Relaxed structures from a DFT study of these cases:
- MoCl5 adsorbed on a full inhibitor layer of aniline (bound by aniline → C6H6N* + ½ H2; 4.5 per nm²) on bare TiN(100)
- the reaction MoCl5 → MoCl5* (between the inhibitors) at a full inhibitor layer of aniline (bound by aniline → C6H6N* + ½ H2; 4.5 per nm²) on bare TiN(100)
- the reaction [C6H6N]* + MoCl5 → Cl* + [C6H6N]MoCl4 at a full inhibitor layer of aniline (bound by aniline → C6H6N* + ½ H2; 4.5 per nm²) on bare TiN(100)
- MoCl5 adsorbed on a full inhibitor layer of aniline (bound by aniline → C6H6N* + ½ H2; 4.5 per nm²), less one molecule per cell, on bare TiN(100)
- the reaction MoCl5 → MoCl4* + Cl* at a full inhibitor layer of aniline (bound by aniline → C6H6N* + ½ H2; 4.5 per nm²), less one molecule per cell, on bare TiN(100)

They can include metastable forms and reference structures, such as a clean host or a free molecule. Learned potentials proposed many of the starting structures, and made any amorphous part.

A slab (C48Cl5H48MoN88Ti80, net moment 2 μB), relaxed in r2SCAN+rVV10 with the first 80 atoms held:
270
Lattice="13.3585 0 0 0 13.3585 0 0 0 30" pbc="T T F"
N 0 0 6
N 6.679 0 6
Ti 4.676 0.668 6
Ti 11.355 0.668 6
N 2.672 1.336 6
N 9.351 1.336 6
Ti 0.668 2.004 6
Ti 7.347 2.004 6
N 5.343 2.672 6
N 12.023 2.672 6
Ti 3.34 3.34 6
Ti 10.019 3.34 6
N 1.336 4.008 6
N 8.015 4.008 6
Ti 6.011 4.676 6
Ti 12.691 4.676 6
N 4.008 5.343 6
N 10.687 5.343 6
Ti 2.004 6.011 6
Ti 8.683 6.011 6
N 0 6.679 6
N 6.679 6.679 6
Ti 4.676 7.347 6
Ti 11.355 7.347 6
N 2.672 8.015 6
N 9.351 8.015 6
Ti 0.668 8.683 6
Ti 7.347 8.683 6
N 5.343 9.351 6
N 12.023 9.351 6
Ti 3.34 10.019 6
Ti 10.019 10.019 6
N 1.336 10.687 6
N 8.015 10.687 6
Ti 6.011 11.355 6
Ti 12.691 11.355 6
N 4.008 12.023 6
N 10.687 12.023 6
Ti 2.004 12.691 6
Ti 8.683 12.691 6
Ti 0 0 8.112
Ti 6.679 0 8.112
N 4.676 0.668 8.112
N 11.355 0.668 8.112
Ti 2.672 1.336 8.112
Ti 9.351 1.336 8.112
N 0.668 2.004 8.112
N 7.347 2.004 8.112
Ti 5.343 2.672 8.112
Ti 12.023 2.672 8.112
N 3.34 3.34 8.112
N 10.019 3.34 8.112
Ti 1.336 4.008 8.112
Ti 8.015 4.008 8.112
N 6.011 4.676 8.112
N 12.691 4.676 8.112
Ti 4.008 5.343 8.112
Ti 10.687 5.343 8.112
N 2.004 6.011 8.112
N 8.683 6.011 8.112
Ti 0 6.679 8.112
Ti 6.679 6.679 8.112
N 4.676 7.347 8.112
N 11.355 7.347 8.112
Ti 2.672 8.015 8.112
Ti 9.351 8.015 8.112
N 0.668 8.683 8.112
N 7.347 8.683 8.112
Ti 5.343 9.351 8.112
Ti 12.023 9.351 8.112
N 3.34 10.019 8.112
N 10.019 10.019 8.112
Ti 1.336 10.687 8.112
Ti 8.015 10.687 8.112
N 6.011 11.355 8.112
N 12.691 11.355 8.112
Ti 4.008 12.023 8.112
Ti 10.687 12.023 8.112
N 2.004 12.691 8.112
N 8.683 12.691 8.112
Ti 4.719 0.67 10.225
Ti 11.39 0.65 10.208
N 2.683 1.33 10.238
N 9.355 1.33 10.239
Ti 0.675 2.009 10.217
Ti 7.335 2.003 10.228
N 5.34 2.674 10.239
N 12.022 2.679 10.236
Ti 3.336 3.367 10.226
Ti 10.002 3.352 10.235
N 1.346 4.006 10.25
Ti 6.021 4.662 10.25
Ti 12.736 4.693 10.223
N 10.69 5.343 10.239
Ti 1.982 6.003 10.249
Ti 8.655 6.007 10.226
N 6.675 6.682 10.249
Ti 4.684 7.345 10.244
Ti 11.383 7.332 10.218
N 9.348 8.01 10.238
Ti 7.323 8.707 10.225
N 5.334 9.35 10.249
N 12.02 9.357 10.24
Ti 3.335 10.014 10.237
Ti 9.992 10.024 10.216
Ti 6.04 11.339 10.229
Ti 12.726 11.367 10.221
N 4.005 12.025 10.243
N 10.683 12.023 10.242
Ti 1.956 12.674 10.218
Ti 8.634 12.685 10.217
N 0.001 0.007 10.26
N 8.013 4.002 10.252
N 4.008 5.35 10.281
N 0.006 6.688 10.264
N 2.672 8.006 10.253
Ti 0.674 8.686 10.256
N 1.337 10.68 10.261
N 8.018 10.685 10.252
N 6.676 13.354 10.257
Ti 2.674 1.34 12.216
Ti 9.355 1.346 12.216
Ti 12.023 2.668 12.222
Ti 10.673 5.339 12.227
Ti 9.344 8.01 12.237
Ti 12.024 9.348 12.223
Ti 4.002 12.029 12.223
Ti 10.686 12.034 12.228
N 4.658 0.651 12.32
N 11.32 0.669 12.305
N 0.683 2.011 12.292
N 7.373 1.983 12.316
Ti 5.364 2.666 12.331
N 3.353 3.324 12.304
N 6.015 4.678 12.327
N 12.688 4.676 12.317
N 2.002 6.013 12.339
N 8.704 6.011 12.324
Ti 6.682 6.67 12.342
N 4.659 7.343 12.311
N 11.329 7.351 12.32
Ti 2.667 8.017 12.271
N 7.364 8.688 12.305
N 3.335 10.031 12.309
N 10.044 10.018 12.308
N 6.006 11.356 12.312
N 12.659 11.368 12.333
N 2.016 12.714 12.326
N 8.696 12.699 12.327
N 10.038 3.33 12.38
Ti 8.033 4.005 12.391
Ti 4.03 5.331 12.39
N 0.658 8.688 12.385
Ti 13.31 0.043 12.545
Ti 1.366 3.988 12.538
Ti 5.332 9.341 12.507
Ti 1.305 10.733 12.53
Ti 8.068 10.669 12.5
Ti 6.661 13.312 12.538
Ti 13.316 6.644 12.55
H 9.966 8.608 14.242
H 2.617 8.851 14.302
N 5.279 9.247 14.428
N 13.154 0.487 14.46
H 2.704 1.578 14.481
N 1.435 3.968 14.467
H 11.844 4.318 14.457
N 13.155 6.639 14.533
N 8.191 10.638 14.474
N 1.295 11.042 14.475
H 4.522 11.474 14.459
N 6.572 13.243 14.502
N 8.042 4.267 14.583
H 8.403 5.221 14.629
H 0.484 1.196 14.708
H 8.692 1.658 14.743
Cl 5.507 2.61 14.701
H 12.596 9.32 14.711
H 1.959 11.784 14.686
H 11.262 11.941 14.694
H 7.195 0.611 14.844
H 1.151 4.905 14.756
Cl 6.841 6.801 14.772
H 6.192 9.506 14.799
H 0.21 7.51 14.851
H 7.722 11.456 14.865
Cl 4.123 5.372 15.004
C 3.105 8.517 15.216
C 9.406 8.644 15.175
C 4.465 8.779 15.424
C 8.581 9.753 15.444
C 4.731 11.928 15.424
C 2.421 1.977 15.455
C 11.98 4.716 15.456
C 12.383 0.216 15.564
C 1.828 3.241 15.561
C 12.644 5.946 15.615
C 12.916 9.799 15.636
C 0.595 10.739 15.613
C 11.407 12.564 15.577
C 5.791 12.835 15.563
C 8.708 2.183 15.693
C 8.503 3.567 15.697
Mo 6.283 4.623 15.918
H 10.299 6.836 15.885
C 9.672 7.684 16.139
H 1.25 8.006 16.105
C 2.301 8.127 16.271
H 3.246 0.288 16.445
H 11.137 2.994 16.384
H 3.262 10.728 16.402
C 11.596 3.959 16.548
C 4.049 11.454 16.535
C 2.753 1.238 16.574
C 4.953 8.637 16.731
H 10.078 11.379 16.75
C 12.61 0.916 16.767
H 13.341 1.714 16.778
H 11.489 8.748 16.82
C 12.299 9.457 16.828
C 8.144 9.905 16.78
C 0.907 11.379 16.831
H 1.619 12.193 16.823
C 10.769 12.211 16.753
H 9.068 0.451 16.86
C 8.915 1.518 16.875
C 1.651 3.752 16.861
C 8.606 4.268 16.916
H 8.657 5.349 16.906
C 12.809 6.402 16.941
H 5.997 8.844 16.911
C 6.055 13.307 16.864
H 6.794 0.721 16.997
H 1.258 4.754 16.971
H 7.53 10.768 17.028
H 13.283 7.35 17.129
C 9.196 7.832 17.433
Cl 5.503 3.175 17.606
C 2.796 7.982 17.557
C 8.454 8.969 17.749
C 2.502 1.728 17.848
C 11.806 4.41 17.846
Cl 6.339 6.115 17.753
C 4.138 8.256 17.778
C 4.362 11.889 17.816
C 11.956 0.567 17.933
C 11.046 12.874 17.943
C 1.968 3.006 17.98
C 12.388 5.656 18.028
C 12.705 10.006 18.034
C 0.321 10.998 18.019
C 5.363 12.84 17.967
C 8.913 2.202 18.098
C 8.781 3.571 18.115
H 9.418 7.091 18.191
H 2.141 7.684 18.366
H 2.775 1.143 18.717
H 11.518 3.798 18.691
H 3.819 11.497 18.668
H 12.183 1.108 18.846
H 4.561 8.163 18.77
H 8.085 9.109 18.758
H 0.604 11.507 18.935
H 10.559 12.567 18.861
H 5.603 13.242 18.945
H 9.045 1.646 19.018
H 1.813 3.436 18.963
H 8.816 4.126 19.044
H 12.549 6.048 19.026
H 12.221 9.711 18.957

A slab (C42ClH42N87Ti80), relaxed in r2SCAN+rVV10 with the first 80 atoms held:
252
Lattice="13.3585 0 0 0 13.3585 0 0 0 30" pbc="T T F"
N 0 0 6
N 6.679 0 6
Ti 4.676 0.668 6
Ti 11.355 0.668 6
N 2.672 1.336 6
N 9.351 1.336 6
Ti 0.668 2.004 6
Ti 7.347 2.004 6
N 5.343 2.672 6
N 12.023 2.672 6
Ti 3.34 3.34 6
Ti 10.019 3.34 6
N 1.336 4.008 6
N 8.015 4.008 6
Ti 6.011 4.676 6
Ti 12.691 4.676 6
N 4.008 5.343 6
N 10.687 5.343 6
Ti 2.004 6.011 6
Ti 8.683 6.011 6
N 0 6.679 6
N 6.679 6.679 6
Ti 4.676 7.347 6
Ti 11.355 7.347 6
N 2.672 8.015 6
N 9.351 8.015 6
Ti 0.668 8.683 6
Ti 7.347 8.683 6
N 5.343 9.351 6
N 12.023 9.351 6
Ti 3.34 10.019 6
Ti 10.019 10.019 6
N 1.336 10.687 6
N 8.015 10.687 6
Ti 6.011 11.355 6
Ti 12.691 11.355 6
N 4.008 12.023 6
N 10.687 12.023 6
Ti 2.004 12.691 6
Ti 8.683 12.691 6
Ti 0 0 8.112
Ti 6.679 0 8.112
N 4.676 0.668 8.112
N 11.355 0.668 8.112
Ti 2.672 1.336 8.112
Ti 9.351 1.336 8.112
N 0.668 2.004 8.112
N 7.347 2.004 8.112
Ti 5.343 2.672 8.112
Ti 12.023 2.672 8.112
N 3.34 3.34 8.112
N 10.019 3.34 8.112
Ti 1.336 4.008 8.112
Ti 8.015 4.008 8.112
N 6.011 4.676 8.112
N 12.691 4.676 8.112
Ti 4.008 5.343 8.112
Ti 10.687 5.343 8.112
N 2.004 6.011 8.112
N 8.683 6.011 8.112
Ti 0 6.679 8.112
Ti 6.679 6.679 8.112
N 4.676 7.347 8.112
N 11.355 7.347 8.112
Ti 2.672 8.015 8.112
Ti 9.351 8.015 8.112
N 0.668 8.683 8.112
N 7.347 8.683 8.112
Ti 5.343 9.351 8.112
Ti 12.023 9.351 8.112
N 3.34 10.019 8.112
N 10.019 10.019 8.112
Ti 1.336 10.687 8.112
Ti 8.015 10.687 8.112
N 6.011 11.355 8.112
N 12.691 11.355 8.112
Ti 4.008 12.023 8.112
Ti 10.687 12.023 8.112
N 2.004 12.691 8.112
N 8.683 12.691 8.112
Ti 11.396 0.643 10.215
Ti 4.71 0.684 10.231
N 2.678 1.325 10.247
N 9.356 1.33 10.249
Ti 0.673 2.011 10.227
Ti 7.322 1.988 10.226
N 12.025 2.675 10.238
Ti 3.332 3.339 10.222
Ti 10.021 3.345 10.237
N 8.017 4.002 10.241
Ti 6.008 4.641 10.21
Ti 12.722 4.693 10.229
N 10.692 5.341 10.242
N 4.004 5.351 10.247
Ti 1.968 5.997 10.226
Ti 8.683 6.02 10.229
N 6.678 6.683 10.238
Ti 11.379 7.328 10.219
Ti 4.678 7.377 10.215
N 2.671 8.007 10.248
N 9.351 8.016 10.236
Ti 0.677 8.683 10.237
Ti 7.335 8.727 10.212
N 12.019 9.355 10.244
Ti 3.328 10.023 10.236
Ti 9.997 10.025 10.225
Ti 6.035 11.348 10.239
Ti 12.729 11.359 10.225
N 10.687 12.021 10.241
Ti 1.959 12.679 10.228
Ti 8.643 12.682 10.222
N 0.004 0.002 10.259
N 5.338 2.672 10.269
N 1.342 4.003 10.251
N 0.002 6.687 10.26
N 5.336 9.36 10.254
N 1.341 10.681 10.263
N 8.018 10.691 10.255
N 4.005 12.032 10.252
N 6.674 13.354 10.262
Ti 2.666 1.347 12.236
Ti 9.364 1.343 12.231
Ti 12.029 2.668 12.225
Ti 8.019 4.017 12.24
Ti 4.018 5.335 12.237
Ti 10.666 5.343 12.249
Ti 6.68 6.675 12.222
Ti 9.338 8.001 12.24
Ti 12.017 9.348 12.229
Ti 3.998 12.031 12.232
Ti 10.689 12.039 12.241
N 4.653 0.669 12.339
N 11.347 0.674 12.309
N 0.676 2.011 12.311
N 7.368 2.005 12.329
N 3.345 3.339 12.31
N 6.022 4.706 12.292
N 12.691 4.678 12.319
N 2.014 6.01 12.325
N 4.673 7.328 12.292
N 11.326 7.346 12.327
Ti 2.686 7.997 12.262
N 0.663 8.672 12.332
N 7.364 8.672 12.298
N 3.337 10.027 12.331
N 10.041 10.015 12.327
N 12.684 11.336 12.339
N 5.999 11.363 12.34
N 2.013 12.709 12.349
N 8.7 12.701 12.316
N 10.025 3.335 12.393
N 8.675 6.011 12.383
Ti 6.67 0 12.52
Ti 5.354 2.697 12.452
Ti 1.361 4.003 12.536
Ti 13.334 6.676 12.495
Ti 5.324 9.337 12.487
Ti 1.325 10.662 12.549
Ti 8.057 10.674 12.483
Ti 13.331 13.349 12.539
H 9.708 8.501 14.344
H 11.685 4.662 14.37
N 5.351 9.032 14.42
N 6.65 0.13 14.498
N 13.131 0.154 14.479
H 2.905 1.818 14.485
N 1.356 4.006 14.487
N 13.243 6.828 14.495
N 1.435 10.662 14.515
N 8.084 10.651 14.459
H 10.828 12.061 14.486
H 5.006 11.388 14.561
H 2.758 8.457 14.737
H 12.368 9.496 14.714
H 7.149 0.978 14.758
Cl 5.495 3.05 14.769
H 0.926 4.878 14.789
H 0.403 7.637 14.829
H 6.269 9.291 14.774
H 2.345 11.023 14.799
H 7.592 11.471 14.809
H 0.605 0.569 14.901
C 3.447 7.725 15.174
C 4.828 8 15.162
C 10.867 12.911 15.171
C 11.694 5.15 15.339
C 9.112 8.594 15.252
C 12.076 0.254 15.35
C 2.418 2.04 15.433
C 12.518 6.28 15.527
C 8.361 9.768 15.466
C 5.105 11.911 15.504
C 1.662 3.217 15.563
C 12.678 10.077 15.583
C 0.584 10.688 15.6
C 5.961 13.026 15.589
H 1.893 6.454 15.928
C 2.958 6.642 15.903
C 5.681 7.156 15.896
H 6.745 7.36 15.891
H 8.889 12.532 15.877
H 9.873 6.765 16.045
C 9.793 13.1 16.03
H 10.409 3.683 16.213
C 9.294 7.653 16.254
H 3.331 0.362 16.38
C 11.015 4.563 16.398
C 12.169 1.085 16.484
C 2.719 1.242 16.524
H 3.928 10.461 16.543
C 3.814 5.81 16.612
C 5.18 6.077 16.602
H 10.863 9.673 16.638
C 4.521 11.365 16.638
H 13.1 1.606 16.666
C 11.831 10.152 16.68
C 12.613 6.792 16.84
C 7.869 9.978 16.775
C 0.962 11.352 16.784
H 1.928 11.844 16.819
C 6.136 0.252 16.863
H 6.758 1.136 16.946
C 1.244 3.568 16.865
H 0.663 4.473 17.003
H 13.231 7.665 17.02
H 7.302 10.88 16.982
C 9.896 0.597 17.121
H 5.863 5.427 17.138
H 3.424 4.959 17.154
C 11.106 1.247 17.351
C 8.768 7.863 17.522
C 11.126 5.08 17.683
H 9.062 0.714 17.801
C 2.282 1.594 17.796
C 8.075 9.045 17.776
C 12.214 10.829 17.829
C 11.933 6.198 17.889
C 0.113 11.426 17.871
C 4.719 11.94 17.888
C 1.557 2.773 17.955
C 5.526 13.075 17.983
H 11.226 1.895 18.213
H 8.915 7.126 18.301
H 10.598 4.62 18.509
H 2.525 0.97 18.647
H 11.538 10.895 18.672
H 7.672 9.238 18.763
H 4.262 11.51 18.771
H 0.43 11.971 18.754
H 5.682 0.189 18.946
H 1.219 3.075 18.941
H 12.03 6.621 18.882

A slab (C42Cl5H42MoN87Ti80, net moment 1.9 μB), relaxed in r2SCAN+rVV10 with the first 80 atoms held:
257
Lattice="13.3585 0 0 0 13.3585 0 0 0 30" pbc="T T F"
N 0 0 6
N 6.679 0 6
Ti 4.676 0.668 6
Ti 11.355 0.668 6
N 2.672 1.336 6
N 9.351 1.336 6
Ti 0.668 2.004 6
Ti 7.347 2.004 6
N 5.343 2.672 6
N 12.023 2.672 6
Ti 3.34 3.34 6
Ti 10.019 3.34 6
N 1.336 4.008 6
N 8.015 4.008 6
Ti 6.011 4.676 6
Ti 12.691 4.676 6
N 4.008 5.343 6
N 10.687 5.343 6
Ti 2.004 6.011 6
Ti 8.683 6.011 6
N 0 6.679 6
N 6.679 6.679 6
Ti 4.676 7.347 6
Ti 11.355 7.347 6
N 2.672 8.015 6
N 9.351 8.015 6
Ti 0.668 8.683 6
Ti 7.347 8.683 6
N 5.343 9.351 6
N 12.023 9.351 6
Ti 3.34 10.019 6
Ti 10.019 10.019 6
N 1.336 10.687 6
N 8.015 10.687 6
Ti 6.011 11.355 6
Ti 12.691 11.355 6
N 4.008 12.023 6
N 10.687 12.023 6
Ti 2.004 12.691 6
Ti 8.683 12.691 6
Ti 0 0 8.112
Ti 6.679 0 8.112
N 4.676 0.668 8.112
N 11.355 0.668 8.112
Ti 2.672 1.336 8.112
Ti 9.351 1.336 8.112
N 0.668 2.004 8.112
N 7.347 2.004 8.112
Ti 5.343 2.672 8.112
Ti 12.023 2.672 8.112
N 3.34 3.34 8.112
N 10.019 3.34 8.112
Ti 1.336 4.008 8.112
Ti 8.015 4.008 8.112
N 6.011 4.676 8.112
N 12.691 4.676 8.112
Ti 4.008 5.343 8.112
Ti 10.687 5.343 8.112
N 2.004 6.011 8.112
N 8.683 6.011 8.112
Ti 0 6.679 8.112
Ti 6.679 6.679 8.112
N 4.676 7.347 8.112
N 11.355 7.347 8.112
Ti 2.672 8.015 8.112
Ti 9.351 8.015 8.112
N 0.668 8.683 8.112
N 7.347 8.683 8.112
Ti 5.343 9.351 8.112
Ti 12.023 9.351 8.112
N 3.34 10.019 8.112
N 10.019 10.019 8.112
Ti 1.336 10.687 8.112
Ti 8.015 10.687 8.112
N 6.011 11.355 8.112
N 12.691 11.355 8.112
Ti 4.008 12.023 8.112
Ti 10.687 12.023 8.112
N 2.004 12.691 8.112
N 8.683 12.691 8.112
Ti 4.683 0.652 10.225
Ti 11.353 0.668 10.248
N 2.674 1.332 10.25
N 9.354 1.331 10.244
Ti 0.676 2.017 10.218
Ti 7.363 1.99 10.229
N 5.343 2.677 10.24
Ti 3.316 3.344 10.221
Ti 9.997 3.352 10.236
N 1.34 4.013 10.248
Ti 6.058 4.696 10.222
Ti 12.722 4.683 10.234
N 4.011 5.345 10.244
Ti 1.968 6.019 10.221
Ti 8.652 6.004 10.226
Ti 4.701 7.337 10.226
Ti 11.383 7.327 10.22
N 2.682 8.011 10.246
N 9.359 8.009 10.241
Ti 0.675 8.674 10.221
Ti 7.348 8.675 10.234
N 5.338 9.359 10.24
N 12.015 9.355 10.238
Ti 3.306 10.032 10.234
Ti 9.979 10.037 10.22
Ti 6.055 11.364 10.229
Ti 12.73 11.351 10.225
N 10.687 12.024 10.248
Ti 1.983 12.689 10.234
Ti 8.646 12.687 10.222
N 6.671 0.004 10.255
N 13.353 0.005 10.252
N 12.019 2.679 10.255
N 8.02 4 10.256
N 10.69 5.34 10.253
N 0 6.681 10.253
N 6.682 6.685 10.26
N 1.336 10.683 10.252
N 8.015 10.681 10.251
N 4.01 12.02 10.252
Ti 5.345 2.658 12.216
Ti 4.023 5.351 12.234
Ti 9.348 8.025 12.223
Ti 5.359 9.34 12.222
Ti 12.032 9.36 12.222
Ti 10.685 12.028 12.235
N 4.636 0.674 12.312
Ti 9.34 1.333 12.283
Ti 2.64 1.362 12.296
N 0.658 2 12.263
N 7.337 1.988 12.298
Ti 12.057 2.653 12.269
N 3.37 3.343 12.328
N 10.041 3.341 12.323
N 6.015 4.681 12.33
N 12.686 4.679 12.337
Ti 10.698 5.335 12.272
N 2.018 6.028 12.337
N 8.705 6.016 12.332
N 4.664 7.352 12.341
N 11.341 7.367 12.314
Ti 2.662 8.013 12.264
N 0.666 8.666 12.29
N 7.355 8.675 12.335
N 3.353 10.026 12.339
N 10.029 10.019 12.342
N 6.008 11.351 12.32
Ti 3.987 12.031 12.26
N 2.008 12.682 12.324
N 8.685 12.696 12.326
Ti 13.35 13.338 12.308
N 11.349 0.664 12.373
Ti 1.398 4.065 12.447
N 12.673 11.358 12.358
Ti 8.032 4 12.502
Ti 6.667 6.669 12.544
Ti 13.319 6.703 12.538
Ti 1.341 10.672 12.501
Ti 6.65 13.343 12.513
Ti 8.046 10.683 12.569
H 9.946 1.927 14.215
H 10.561 6.367 14.299
H 3.256 8.795 14.293
H 4.838 4.78 14.439
N 1.157 10.457 14.45
N 6.383 0.088 14.452
N 7.991 3.774 14.453
N 1.476 4.069 14.481
N 6.684 6.748 14.523
N 13.223 6.709 14.5
N 8.014 10.737 14.506
H 10.044 8.985 14.666
H 5.233 11.039 14.703
H 6.879 0.903 14.808
H 0.812 4.788 14.759
H 0.416 11.03 14.836
H 7.454 11.555 14.767
C 1.966 1.747 14.863
C 9.165 1.7 14.945
H 3.032 1.961 14.871
C 1.053 2.837 14.871
H 7.406 4.467 14.913
H 0.722 7.035 14.945
H 7.338 7.453 14.861
C 1.506 0.443 14.994
H 2.208 12.977 15.036
C 0.132 0.192 15.101
C 2.585 8.612 15.133
C 13.054 2.575 15.186
C 11.023 5.883 15.158
C 12.618 1.274 15.297
C 8.278 2.743 15.304
H 13.118 12.563 15.333
C 5.38 13.095 15.337
H 12.374 3.403 15.366
C 5.1 5.125 15.435
C 12.384 6.123 15.426
C 1.525 9.512 15.369
C 4.837 11.796 15.373
H 9.967 13.125 15.45
H 11.595 1.082 15.584
C 6.078 6.13 15.594
C 9.528 9.169 15.607
C 8.462 10.088 15.639
C 9.295 0.566 15.744
H 9.142 5.216 15.905
H 3.823 7.059 15.924
C 10.196 5.307 16.117
C 2.982 7.708 16.115
C 4.919 0.663 16.292
H 5.304 1.676 16.259
H 3.692 3.81 16.358
C 3.965 11.427 16.397
C 4.472 4.544 16.528
H 3.628 10.402 16.459
C 7.672 2.659 16.574
C 0.875 9.442 16.617
C 12.873 5.717 16.685
H 10.862 7.933 16.738
C 10.008 8.596 16.779
H 0.072 10.138 16.838
C 8.611 0.462 16.942
H 7.041 3.479 16.905
H 0.561 5.882 16.911
C 6.421 6.489 16.916
C 7.87 10.363 16.889
H 7.038 11.057 16.93
H 7.176 7.254 17.071
C 4.031 0.29 17.282
C 10.701 4.89 17.337
C 2.339 7.667 17.343
C 7.842 1.543 17.371
C 3.555 12.341 17.357
C 12.051 5.098 17.611
C 1.284 8.547 17.586
Cl 11.513 11.916 17.555
H 8.742 12.949 17.568
C 4.816 4.92 17.82
H 3.703 1.022 18.01
C 5.8 5.893 18
C 9.422 8.889 18.003
C 8.345 9.771 18.047
H 10.061 4.409 18.065
H 2.669 6.972 18.104
H 2.87 12.046 18.143
H 7.359 1.505 18.34
H 0.783 8.554 18.546
Cl 0.984 1.182 18.615
Cl 11.152 1.7 18.578
H 12.466 4.76 18.553
H 4.326 4.468 18.673
H 9.813 8.45 18.912
H 6.082 6.199 19.001
H 7.881 10.014 18.996
Mo 12.565 13.221 19.125
Cl 0.666 11.405 19.599
Cl 11.761 13.187 21.22
